Relaxed structures: P63/mmc Tl(10-10) on P4/nmm LaCuOS(001)

5 cells of Tl(10-10) on 6 of LaCuOS(001), with [2-423] along [120]; the film is strained by +1.4% and −3.9% in the plane and +2.1% along its normal. The learned potential PET-MAD placed the film on the substrate, for up to three pairs of terminations. DFT then relaxed up to 6 Å on each side of the interface, with the rest of the substrate held and the rest of the film rigid, and the same atoms of each slab alone.

The interface (Cu36La36O36S36Tl40), relaxed in r2SCAN+rVV10:
184
Lattice="3.9645 7.929 0 -7.929 7.929 0 0 0 50.4" pbc="T T F"
Cu -0.006 3.955 6.91
Cu -3.971 7.919 6.91
Cu -0.006 7.919 6.91
Cu 3.958 7.919 6.91
Cu -3.971 11.884 6.91
Cu -0.006 11.884 6.91
S 0.002 1.972 7.695
S -3.963 5.936 7.695
S 0.002 5.936 7.695
S -3.963 9.901 7.695
S 0.002 9.901 7.695
S -3.963 13.865 7.695
La -1.98 3.966 9.447
La -5.944 7.93 9.447
La -1.98 7.93 9.447
La 1.985 7.93 9.447
La -5.944 11.895 9.447
La -1.98 11.895 9.447
O -1.981 1.983 10.704
O -3.962 3.965 10.686
O 0.003 3.965 10.686
O -5.945 5.948 10.704
O -1.981 5.948 10.704
O 1.984 5.948 10.704
O -7.926 7.929 10.686
O -3.962 7.929 10.686
O 0.002 7.929 10.686
O -5.945 9.912 10.704
O -1.981 9.912 10.704
O -3.962 11.894 10.686
La 0.002 1.982 11.965
La -3.963 5.947 11.965
La 0.002 5.947 11.965
La -3.963 9.911 11.965
La 0.002 9.911 11.965
La -3.963 13.876 11.965
S -1.982 3.965 13.558
S 1.982 3.965 13.558
S -5.947 7.929 13.558
S -1.982 7.929 13.558
S 1.982 7.929 13.558
S -1.982 11.893 13.558
Cu 0 0 14.906
Cu -1.982 1.982 14.906
Cu -3.965 3.965 14.906
Cu 0 3.965 14.906
Cu -5.947 5.947 14.906
Cu -1.982 5.947 14.906
Cu 1.982 5.947 14.906
Cu -3.965 7.929 14.906
Cu 0 7.929 14.906
Cu -5.947 9.911 14.906
Cu -1.982 9.911 14.906
Cu -3.965 11.893 14.906
S 0 1.982 16.253
S -3.965 5.947 16.253
S 0 5.947 16.253
S -3.964 9.911 16.253
S 0 9.911 16.253
S -3.965 13.876 16.253
La -1.982 3.965 17.872
La 1.982 3.965 17.872
La -5.947 7.929 17.872
La -1.982 7.929 17.872
La 1.982 7.929 17.872
La -1.982 11.893 17.872
O 0 0 19.138
O -1.982 1.982 19.138
O -3.965 3.965 19.138
O 0 3.965 19.138
O -5.947 5.947 19.138
O -1.982 5.947 19.138
O 1.982 5.947 19.138
O -3.965 7.929 19.138
O 0 7.929 19.138
O -5.947 9.911 19.138
O -1.982 9.911 19.138
O -3.965 11.893 19.138
La 0 1.982 20.404
La -3.965 5.947 20.404
La 0 5.947 20.404
La -3.964 9.911 20.404
La 0 9.911 20.404
La -3.965 13.876 20.404
S -1.982 3.965 22.022
S 1.982 3.965 22.022
S -5.947 7.929 22.022
S -1.982 7.929 22.022
S 1.982 7.929 22.022
S -1.982 11.893 22.022
Cu 0 0 23.37
Cu -1.982 1.982 23.37
Cu -3.965 3.965 23.37
Cu 0 3.965 23.37
Cu -5.947 5.947 23.37
Cu -1.982 5.947 23.37
Cu 1.982 5.947 23.37
Cu -3.965 7.929 23.37
Cu 0 7.929 23.37
Cu -5.947 9.911 23.37
Cu -1.982 9.911 23.37
Cu -3.965 11.893 23.37
S 0 1.982 24.718
S -3.965 5.947 24.718
S 0 5.947 24.718
S -3.964 9.911 24.718
S 0 9.911 24.718
S -3.965 13.876 24.718
La 1.975 3.961 26.311
La -5.924 7.923 26.318
La 1.964 7.931 26.325
La -1.96 11.872 26.338
La -1.987 3.976 26.358
La -1.976 7.918 26.381
O -7.927 7.929 27.54
O -3.959 3.958 27.631
O 0.002 3.967 27.594
O -5.923 5.936 27.588
O 1.972 5.942 27.59
O -3.961 7.921 27.62
O 0.006 7.924 27.637
O -5.943 9.909 27.588
O -1.972 9.903 27.649
O 1.972 9.91 27.611
O -3.961 11.879 27.557
O -1.978 5.941 27.668
La 0.001 1.969 28.835
La -3.953 13.872 28.792
La -3.974 5.94 28.92
La 0.027 5.929 28.909
La -3.983 9.921 28.871
La 0.014 9.908 28.91
S -5.959 7.881 30.5
S -1.943 3.945 30.579
S -1.983 7.88 30.623
S 2.026 7.928 30.563
S -5.93 11.901 30.574
S -2.019 11.912 30.572
Cu -6.216 9.905 31.539
Cu -2.085 9.891 31.513
Cu 2.674 5.93 31.586
Cu -1.719 1.965 31.675
Cu -1.904 5.939 31.698
Cu -2.555 13.835 31.67
Tl -7.823 7.967 32.977
Tl 0.569 5.981 33.158
Tl -4.262 9.197 33.192
Tl -2.148 4.104 33.668
Tl -1.281 10.951 33.784
Tl -4.09 12.554 33.76
Tl -4.901 6.141 34.031
Tl 0.948 2.923 34.171
Tl -1.835 7.613 34.209
Tl 1.29 8.997 34.263
Tl 2.509 6.662 36.132
Tl -6.143 8.296 36.182
Tl -0.585 5.136 36.378
Tl -3.085 10.002 36.352
Tl 0.152 11.552 36.511
Tl -0.977 1.934 37.152
Tl -3.37 6.783 37.237
Tl -2.67 13.147 37.172
Tl -0.234 8.342 37.268
Tl -5.769 11.506 37.284
Tl -2.264 4.351 39.209
Tl 0.908 5.936 39.209
Tl -4.643 9.108 39.209
Tl -1.471 10.694 39.209
Tl -3.85 15.451 39.209
Tl 0.525 2.77 40.23
Tl -5.026 5.941 40.23
Tl -1.854 7.527 40.23
Tl 1.318 9.113 40.23
Tl -4.233 12.285 40.23
Tl -0.677 5.139 42.291
Tl 2.494 6.725 42.291
Tl -6.228 8.311 42.291
Tl -3.056 9.896 42.291
Tl 0.115 11.482 42.291
Tl -1.067 1.969 43.307
Tl -3.446 6.727 43.307
Tl -0.274 8.312 43.307
Tl -5.824 11.484 43.307
Tl -2.653 13.07 43.307

The strained slab of P63/mmc Tl(10-10) alone (Tl40), relaxed in r2SCAN+rVV10:
40
Lattice="3.9645 7.929 0 -7.929 7.929 0 0 0 24" pbc="T T F"
Tl -1.701 4.544 7.047
Tl 1.471 6.128 7.047
Tl -7.249 7.71 7.046
Tl -4.078 9.297 7.046
Tl -0.907 10.885 7.048
Tl 1.083 2.949 8.03
Tl -4.467 6.121 8.035
Tl -1.294 7.708 8.034
Tl 1.879 9.294 8.031
Tl -3.675 12.463 8.032
Tl -3.405 3.694 10.056
Tl -0.233 5.28 10.055
Tl 2.939 6.867 10.055
Tl -5.784 8.453 10.056
Tl -2.612 10.038 10.057
Tl -0.59 2.145 11.038
Tl -2.968 6.902 11.038
Tl 0.204 8.488 11.037
Tl -5.349 11.661 11.038
Tl -2.176 13.246 11.038
Tl -2.512 4.145 13.06
Tl 0.66 5.731 13.06
Tl -4.891 8.903 13.06
Tl -1.719 10.489 13.06
Tl -4.098 15.246 13.06
Tl 0.276 2.564 14.081
Tl -5.274 5.736 14.081
Tl -2.102 7.322 14.081
Tl 1.069 8.908 14.081
Tl -4.481 12.079 14.081
Tl -0.926 4.934 16.142
Tl 2.246 6.52 16.142
Tl -6.476 8.105 16.142
Tl -3.304 9.691 16.142
Tl -0.133 11.277 16.142
Tl -1.315 1.764 17.159
Tl -3.694 6.521 17.159
Tl -0.522 8.107 17.159
Tl -6.072 11.279 17.159
Tl -2.901 12.864 17.159
